Relaxed point defects in Zn2LiGaS4 (Pmn21)

Each is one defect in a periodic cell, named by the atoms that it adds and removes. Nearby atoms may have rearranged, and its site needn't be the most stable one. Unless it was free, the lattice is the bulk crystal's, which may come from another functional.

P in place of one S atom (Ga8Li8PS31Zn16, charge +1), loosely relaxed in r2SCAN+rVV10:
64
Lattice="7.6696 6.5382 -6.2229 7.6696 -6.5382 -6.2229 -7.6696 6.5382 -6.2229" pbc="T T T"
S 7.654 5.326 -16.239
Zn 5.673 4.292 -15.499
Zn 9.643 4.274 -15.545
S 7.661 1.221 -13.267
S 9.658 4.35 -13.224
S 1.943 4.362 -13.246
S 5.667 4.352 -13.193
S 3.827 7.545 -13.188
S 1.963 10.891 -13.208
S 3.81 1.026 -13.124
S 11.528 1.047 -13.076
Zn 1.863 2.14 -12.513
Zn 5.724 2.172 -12.414
Zn 9.589 2.181 -12.409
Ga 3.797 5.381 -12.432
Li 7.666 5.354 -12.407
Zn 1.927 8.7 -12.443
Li -0.001 11.998 -12.433
S -1.087 2.406 -10.276
P 1.142 2.419 -10.274
S 3.823 -1.162 -10.173
S 3.799 5.311 -10.151
S 11.507 -1.149 -10.147
S 7.662 -1.015 -10.082
S 5.787 2.184 -10.091
S 9.518 2.179 -10.089
S 7.666 5.477 -10.063
S 0.01 5.672 -10.065
S -1.932 8.692 -10.107
S 1.912 8.671 -10.111
Zn 5.771 -2.159 -9.358
Zn 9.559 -2.151 -9.342
Li 3.884 1.029 -9.324
Li 11.448 1.049 -9.334
Ga 7.651 1.13 -9.32
Zn 1.825 4.444 -9.283
Zn 5.754 4.373 -9.307
Zn 9.563 4.362 -9.304
Zn -1.816 4.508 -9.31
Li 3.851 7.544 -9.278
Ga -0.014 7.788 -9.315
Ga 0.24 0.748 -9.039
S 7.664 -5.441 -7.157
S 5.729 -2.146 -7.026
S 3.809 1.021 -6.953
S 7.656 1.195 -7.049
S -1.965 4.344 -7.008
S 1.967 4.374 -6.973
S 5.698 4.361 -6.981
S -0.007 1.088 -6.871
Zn 5.813 -4.355 -6.369
Ga 3.848 -1.151 -6.234
Li 7.683 -1.023 -6.232
Zn -1.981 2.162 -6.206
Zn 1.941 2.189 -6.178
Zn 5.72 2.172 -6.217
Ga -3.842 5.385 -6.231
Ga 3.845 5.394 -6.199
Li -0.007 5.509 -6.249
S 3.86 -1.269 -3.956
S -1.891 2.174 -3.889
S 1.88 2.177 -3.869
Ga -0.007 1.117 -3.192
Li 3.809 0.983 -3.092

P in place of one S atom (Ga8Li8PS31Zn16, charge +3), relaxed in r2SCAN+rVV10:
64
Lattice="7.6696 6.5382 -6.2229 7.6696 -6.5382 -6.2229 -7.6696 6.5382 -6.2229" pbc="T T T"
S 7.62 5.429 -16.248
Zn 5.667 4.372 -15.512
Zn 9.603 4.42 -15.531
S 3.926 1.007 -13.179
S 7.676 1.229 -13.248
S 5.608 4.376 -13.194
S 9.616 4.383 -13.217
S 1.969 10.945 -13.224
S 11.491 1.055 -13.135
S 3.794 7.56 -13.116
Zn 1.954 1.901 -12.584
S 1.871 4.342 -12.593
Li 7.626 5.457 -12.469
Zn 1.92 8.767 -12.468
Zn 5.738 2.231 -12.364
Zn 9.637 2.222 -12.39
Li 0.011 12.03 -12.413
Ga 3.893 5.483 -12.225
P 0.748 4.055 -10.767
S 3.791 -1.072 -10.177
S 1.679 2.147 -10.188
S 11.454 -1.154 -10.132
S -1.986 1.991 -10.116
S 9.546 2.242 -10.079
S 5.794 2.252 -10.064
S 7.716 5.546 -10.094
S -1.916 8.703 -10.111
S 1.899 8.726 -10.114
S 7.577 -0.949 -9.954
S 4.087 5.573 -9.992
Zn 9.461 -2.179 -9.919
Zn 5.621 -2.165 -9.302
Ga -0.136 1.01 -9.273
Li 11.373 1.005 -9.254
Li 3.851 1.162 -9.319
Ga 7.675 1.286 -9.298
Zn 9.587 4.449 -9.327
Li -3.835 7.591 -9.304
Zn -2.354 4.003 -9.221
Zn 5.917 4.407 -9.225
Li 3.895 7.773 -9.24
Ga -0.006 8.253 -9.166
Zn 2.195 4.748 -9.133
Li 7.673 -1.075 -7.374
S 7.618 -5.378 -7.092
S 5.657 -2.181 -6.985
S 3.835 1.043 -6.953
S -0.026 1.16 -7.034
S 7.671 1.219 -7.02
S -1.953 4.344 -7.023
S 1.977 4.403 -6.914
S 5.732 4.383 -6.924
Zn 1.922 2.127 -6.257
Zn 5.729 -4.354 -6.22
Ga 3.812 -1.12 -6.244
Zn -1.949 2.155 -6.211
Zn 5.725 2.186 -6.243
Ga -3.824 5.386 -6.227
Li -0.037 5.508 -6.208
Ga 3.888 5.452 -6.193
S 3.865 -1.129 -3.959
S 1.871 2.136 -3.893
S -1.858 2.249 -3.909
Ga -0.043 1.147 -3.14

P in place of one S atom (Ga8Li8PS31Zn16, charge +2, atomic moments summing to 0.5 μB), relaxed in r2SCAN+rVV10:
64
Lattice="7.6696 6.5382 -6.2229 7.6696 -6.5382 -6.2229 -7.6696 6.5382 -6.2229" pbc="T T T"
S 7.557 5.449 -16.526
Zn 9.479 4.466 -15.789
Zn 5.723 4.366 -15.555
S 7.645 1.29 -13.272
S 3.794 1.031 -13.212
S 11.532 0.96 -13.156
S 1.936 4.387 -13.19
S 5.676 4.393 -13.227
S 3.821 7.545 -13.196
S 2.002 10.89 -13.215
Zn 5.615 2.184 -12.46
Zn 1.909 2.195 -12.447
Ga 3.806 5.391 -12.407
Zn 1.935 8.709 -12.411
Zn 9.611 1.628 -12.255
Li 7.674 4.179 -11.962
S 11.469 -1.17 -10.161
S 3.828 -1.129 -10.188
S 1.874 2.154 -10.12
S 5.838 2.241 -10.139
S 9.513 2.243 -10.094
S 3.802 5.371 -10.145
S -1.845 8.716 -10.076
S 1.907 8.757 -10.061
S 7.648 -0.994 -10.032
S -1.817 2.155 -10.022
S 0.01 5.534 -10.046
S 7.652 5.547 -10.022
Ga 0.048 0.98 -9.434
Li 3.876 1.117 -9.364
Li 11.508 1.077 -9.368
Zn -1.889 4.379 -9.36
Zn 5.737 -2.124 -9.312
Zn 9.553 -2.135 -9.287
Ga 7.65 1.158 -9.298
Zn 1.884 4.338 -9.323
Zn 5.724 4.409 -9.304
Zn 9.57 4.466 -9.29
Li 3.838 7.589 -9.319
Ga 0.031 7.696 -9.347
S 1.671 -1.33 -7.2
P 0.656 0.536 -7.151
S 7.639 -5.275 -7.081
S 5.5 -2.208 -6.997
S 4.018 1.196 -6.958
S 7.714 1.155 -7.029
S 1.913 4.321 -6.982
S -1.949 4.365 -7.009
S 5.714 4.392 -7.002
Li 7.687 5.542 -6.434
Li 7.565 -1.105 -6.237
Ga 3.841 -0.906 -6.206
Zn 5.901 2.263 -6.154
Ga 3.822 5.307 -6.206
Ga -3.826 5.437 -6.236
Li -0.025 5.516 -6.21
Zn 5.726 -4.375 -6.127
Zn 2.076 2.169 -6.129
Zn -2.317 2.348 -6.041
S 3.824 -1.165 -3.963
S -1.876 2.204 -3.844
S 1.896 2.214 -3.841
Li 3.855 1.064 -3.137
Ga 0.026 1.184 -3.128

P in place of one S atom (Ga20Li20PS79Zn40, charge -1), relaxed in r2SCAN+rVV10:
160
Lattice="15.3392 0 0 7.6696 -6.5382 -12.4459 7.6696 13.0764 -6.2229" pbc="T T T"
S 19.183 5.325 -16.403
S 26.833 5.35 -16.387
S 13.46 2.161 -16.329
S 17.197 2.179 -16.324
S 21.15 2.163 -16.335
S 24.869 2.175 -16.335
S 15.302 5.502 -16.267
S 23.006 5.511 -16.28
Ga 15.333 1.14 -15.558
Li 19.17 1.065 -15.566
Ga 23.011 1.125 -15.554
Li 26.833 1.052 -15.564
Zn 13.434 4.364 -15.553
Zn 17.213 4.4 -15.574
Zn 21.104 4.355 -15.558
Li 26.845 7.587 -15.561
Ga 15.436 7.729 -15.594
Ga 23.012 7.684 -15.565
Zn 24.907 4.367 -15.55
Li 19.26 7.53 -15.512
S 15.333 1.183 -13.275
S 23.007 1.165 -13.274
S 15.313 7.698 -13.27
S 23.003 7.723 -13.28
S 9.653 -2.183 -13.247
S 13.361 -2.176 -13.216
S 17.308 -2.178 -13.214
S 21.041 -2.18 -13.217
S 11.498 1.026 -13.174
S 19.172 1.025 -13.169
S 13.354 4.355 -13.216
S 17.311 4.364 -13.23
S 21.036 4.36 -13.222
S 24.972 4.359 -13.216
S 26.834 7.567 -13.163
S 19.176 7.567 -13.13
Li 15.331 -1.061 -12.454
Zn 17.268 2.179 -12.45
Li 15.333 5.477 -12.464
Li 23.002 5.485 -12.457
Zn 17.23 8.721 -12.481
Zn 13.376 -4.383 -12.45
Zn 17.275 -4.376 -12.439
Zn 21.104 -4.377 -12.411
Ga 11.488 -1.143 -12.43
Ga 19.179 -1.142 -12.442
Li 23.032 -1.082 -12.441
Zn 13.393 2.165 -12.439
Zn 21.079 2.167 -12.441
Zn 24.937 2.163 -12.437
Ga 11.498 5.404 -12.445
Ga 19.171 5.406 -12.443
Zn 13.421 8.703 -12.449
Zn 21.074 8.719 -12.439
Zn 24.932 8.711 -12.443
Zn 9.594 -4.369 -12.336
S 19.181 -1.177 -10.166
S 11.498 -1.126 -10.158
S 11.497 5.366 -10.161
S 19.172 5.361 -10.159
P 9.671 -4.406 -10.073
S 13.489 -4.361 -10.118
S 17.213 -4.363 -10.108
S 21.125 -4.386 -10.097
S 15.333 -1.034 -10.055
S 9.524 2.192 -10.108
S 13.476 2.188 -10.108
S 17.199 2.178 -10.115
S 21.138 2.189 -10.112
S 15.336 5.519 -10.061
S 23.004 5.524 -10.057
S 9.531 8.722 -10.109
S 13.469 8.718 -10.109
S 17.2 8.725 -10.124
S 21.147 8.726 -10.102
S 7.676 -1.009 -10.048
Zn 9.575 -2.263 -9.351
Zn 21.129 -2.196 -9.358
Li 19.174 1.059 -9.351
Li 19.167 7.608 -9.358
Zn 13.392 -2.165 -9.344
Zn 17.249 -2.167 -9.337
Ga 7.661 1.133 -9.337
Li 11.498 1.087 -9.337
Ga 15.335 1.131 -9.343
Zn 9.566 4.376 -9.324
Zn 13.433 4.38 -9.33
Zn 17.239 4.371 -9.337
Zn 21.101 4.374 -9.329
Li 11.501 7.605 -9.34
Ga 15.342 7.689 -9.346
Ga 23.008 7.686 -9.328
Zn 9.575 10.917 -9.327
Zn 13.436 10.907 -9.329
Zn 17.248 10.909 -9.335
Zn 21.109 10.92 -9.322
S 7.665 1.19 -7.052
S 15.336 1.184 -7.063
S 15.338 7.716 -7.06
S 5.698 -2.179 -7.011
S 13.358 -2.17 -7.005
S 17.304 -2.173 -7.003
S 9.631 -2.146 -6.978
S 19.174 1.028 -6.951
S 9.639 4.369 -6.991
S 13.365 4.366 -6.999
S 17.31 4.364 -7.006
S 21.038 4.37 -6.999
S 19.173 7.569 -6.955
S 7.669 7.724 -7.048
S 9.641 10.909 -6.999
S 13.371 10.896 -7.002
S 17.312 10.901 -6.998
S 21.044 10.907 -6.992
S 11.503 1.036 -6.942
S 11.497 7.571 -6.942
Li 7.66 -1.052 -6.235
Ga 11.491 -1.137 -6.217
Li 15.33 -1.056 -6.244
Ga 19.18 -1.144 -6.236
Zn 5.739 2.175 -6.22
Zn 9.598 2.171 -6.216
Zn 13.406 2.172 -6.217
Zn 17.267 2.17 -6.223
Ga 11.503 5.408 -6.219
Ga 19.173 5.406 -6.228
Li 7.668 5.486 -6.227
Li 15.339 5.481 -6.239
Zn 9.595 8.726 -6.206
Zn 13.41 8.71 -6.221
Zn 17.265 8.709 -6.222
Zn 21.075 8.715 -6.212
Ga 19.176 11.946 -6.221
Li 7.675 12.042 -6.209
Ga 11.51 11.967 -6.234
Li 15.338 12.02 -6.235
S 3.837 -1.182 -3.955
S 19.178 5.36 -3.952
S 11.509 -1.169 -3.932
S 5.811 2.184 -3.892
S 9.532 2.182 -3.884
S 13.47 2.186 -3.892
S 17.198 2.18 -3.902
S 11.503 5.363 -3.94
S 7.669 -1.02 -3.834
S 15.34 -1.025 -3.848
S 7.668 5.511 -3.831
S 15.341 5.508 -3.845
Li 3.834 1.06 -3.156
Ga 7.668 1.139 -3.103
Li 11.506 1.068 -3.116
Ga 15.334 1.14 -3.11
Zn 5.762 4.37 -3.093
Zn 9.575 4.373 -3.098
Zn 13.437 4.371 -3.097
Zn 17.251 4.369 -3.105
S 15.344 1.188 -0.854
S 3.838 1.019 -0.784
S 7.668 1.185 -0.827
S 11.513 1.029 -0.723

P in place of one S atom (Ga20Li20PS79Zn40, atomic moments summing to 0.5 μB), relaxed in r2SCAN+rVV10:
160
Lattice="15.3392 0 0 7.6696 -6.5382 -12.4459 7.6696 13.0764 -6.2229" pbc="T T T"
S 19.144 5.365 -16.399
S 26.833 5.358 -16.377
S 13.461 2.152 -16.329
S 17.203 2.164 -16.332
S 21.141 2.179 -16.328
S 24.866 2.186 -16.325
S 15.303 5.469 -16.268
S 22.989 5.521 -16.282
Ga 15.334 1.135 -15.552
Li 19.175 1.056 -15.561
Li 26.828 1.051 -15.561
Zn 17.215 4.352 -15.553
Zn 21.084 4.374 -15.555
Li 26.849 7.599 -15.564
Ga 23.01 7.683 -15.555
Ga 23.008 1.139 -15.549
Zn 13.406 4.338 -15.541
Zn 24.897 4.378 -15.546
Ga 15.345 7.619 -15.51
Li 19.276 7.561 -15.54
S 15.332 1.179 -13.272
S 23.004 1.174 -13.268
S 22.992 7.723 -13.275
S 9.651 -2.191 -13.227
S 13.366 -2.174 -13.218
S 17.315 -2.174 -13.214
S 21.047 -2.181 -13.212
S 11.495 1.024 -13.167
S 19.172 1.024 -13.164
S 13.352 4.352 -13.215
S 17.304 4.356 -13.221
S 21.027 4.368 -13.224
S 24.968 4.362 -13.216
S 19.149 7.575 -13.171
S 26.83 7.56 -13.166
S 15.32 7.687 -13.228
Zn 9.663 -4.416 -12.476
Zn 13.417 -4.368 -12.455
Li 15.339 -1.06 -12.454
Li 22.999 5.483 -12.455
Zn 17.28 -4.367 -12.438
Zn 21.102 -4.378 -12.435
Ga 11.499 -1.138 -12.436
Ga 19.184 -1.141 -12.441
Li 23.025 -1.07 -12.441
Zn 13.398 2.162 -12.432
Zn 17.266 2.164 -12.437
Zn 21.075 2.173 -12.439
Zn 24.934 2.17 -12.436
Ga 11.495 5.397 -12.437
Li 15.328 5.449 -12.438
Ga 19.161 5.401 -12.444
Zn 13.394 8.7 -12.428
Zn 17.235 8.722 -12.428
Zn 21.064 8.719 -12.44
Zn 24.928 8.71 -12.442
P 9.425 -4.271 -10.178
S 19.187 -1.185 -10.161
S 11.529 -1.123 -10.154
S 11.499 5.362 -10.156
S 19.17 5.364 -10.165
S 17.204 -4.361 -10.107
S 21.164 -4.371 -10.103
S 13.482 -4.337 -10.122
S 15.352 -1.02 -10.058
S 9.534 2.187 -10.106
S 13.485 2.185 -10.104
S 17.208 2.178 -10.105
S 21.143 2.178 -10.108
S 23.004 5.515 -10.059
S 9.526 8.712 -10.11
S 13.468 8.714 -10.097
S 17.2 8.718 -10.096
S 21.139 8.718 -10.109
S 7.694 -1.02 -10.037
S 15.338 5.513 -10.047
Zn 9.63 -2.151 -9.278
Zn 17.251 -2.168 -9.33
Zn 21.123 -2.177 -9.329
Zn 13.438 -2.142 -9.327
Ga 7.673 1.145 -9.33
Li 11.51 1.099 -9.326
Ga 15.344 1.141 -9.33
Li 19.177 1.054 -9.344
Zn 9.567 4.376 -9.321
Zn 13.433 4.375 -9.323
Zn 17.244 4.37 -9.326
Zn 21.1 4.371 -9.33
Li 11.496 7.599 -9.337
Li 19.171 7.6 -9.338
Ga 15.336 7.676 -9.328
Ga 23.001 7.675 -9.333
Zn 9.571 10.903 -9.332
Zn 13.436 10.905 -9.323
Zn 17.248 10.911 -9.325
Zn 21.111 10.907 -9.318
S 15.34 1.183 -7.05
S 7.662 7.716 -7.054
S 5.702 -2.187 -6.995
S 9.639 -2.154 -6.957
S 13.36 -2.166 -6.995
S 17.311 -2.175 -7
S 7.672 1.186 -7.049
S 9.636 4.366 -6.99
S 13.367 4.371 -6.995
S 17.312 4.36 -6.997
S 21.038 4.363 -7.001
S 15.342 7.716 -7.048
S 9.638 10.895 -7
S 13.37 10.888 -6.99
S 17.312 10.903 -6.994
S 21.042 10.897 -6.988
S 11.507 1.03 -6.934
S 19.177 1.023 -6.945
S 11.5 7.564 -6.941
S 19.168 7.566 -6.943
Ga 11.506 -1.126 -6.191
Li 15.34 -1.058 -6.239
Ga 19.179 -1.144 -6.225
Li 7.657 -1.048 -6.223
Zn 5.741 2.174 -6.218
Zn 9.601 2.174 -6.21
Zn 13.411 2.18 -6.218
Zn 17.272 2.17 -6.218
Ga 11.502 5.401 -6.215
Ga 19.175 5.401 -6.224
Li 7.665 5.481 -6.226
Li 15.342 5.479 -6.23
Zn 9.592 8.703 -6.217
Zn 13.41 8.697 -6.213
Zn 17.267 8.712 -6.21
Zn 21.073 8.705 -6.213
Ga 11.505 11.932 -6.24
Ga 19.178 11.936 -6.213
Li 7.671 12.023 -6.22
Li 15.339 12.017 -6.233
S 3.836 -1.19 -3.944
S 11.515 -1.168 -3.914
S 5.813 2.184 -3.887
S 9.536 2.178 -3.879
S 13.478 2.181 -3.891
S 17.197 2.182 -3.888
S 11.508 5.359 -3.935
S 19.175 5.359 -3.947
S 7.669 -1.025 -3.828
S 15.339 -1.032 -3.846
S 7.67 5.511 -3.829
S 15.336 5.517 -3.834
Li 3.839 1.057 -3.167
Ga 7.671 1.138 -3.107
Li 11.511 1.071 -3.108
Ga 15.335 1.131 -3.119
Zn 5.763 4.373 -3.101
Zn 9.576 4.371 -3.099
Zn 13.439 4.368 -3.098
Zn 17.245 4.376 -3.107
S 3.88 1.002 -0.782
S 7.682 1.18 -0.827
S 15.358 1.175 -0.848
S 11.513 1.024 -0.712
